Relaxed crystal structures

Cu2ZnSiS4 (I-4), relaxed in r2SCAN+rVV10:
{"group": "I-4", "cell": {"a": 5.242, "c": 10.315}, "sites": [["Cu", "2a", 0, 0, 0], ["Cu", "2c", 0, 0.5, 0.25], ["Zn", "2b", 0, 0, 0.5], ["Si", "2d", 0, 0.5, 0.75], ["S", "8g", 0.241, 0.2661, 0.6308]]}
